Relaxed crystal structures

NaPuBi2 (P4/mmm), relaxed in HSE06:
{"group": "P4/mmm", "cell": {"a": 3.554, "c": 9.33}, "sites": [["Pu", "1a", 0, 0, 0], ["Na", "1b", 0, 0, 0.5], ["Bi", "2h", 0.5, 0.5, 0.2462]]}
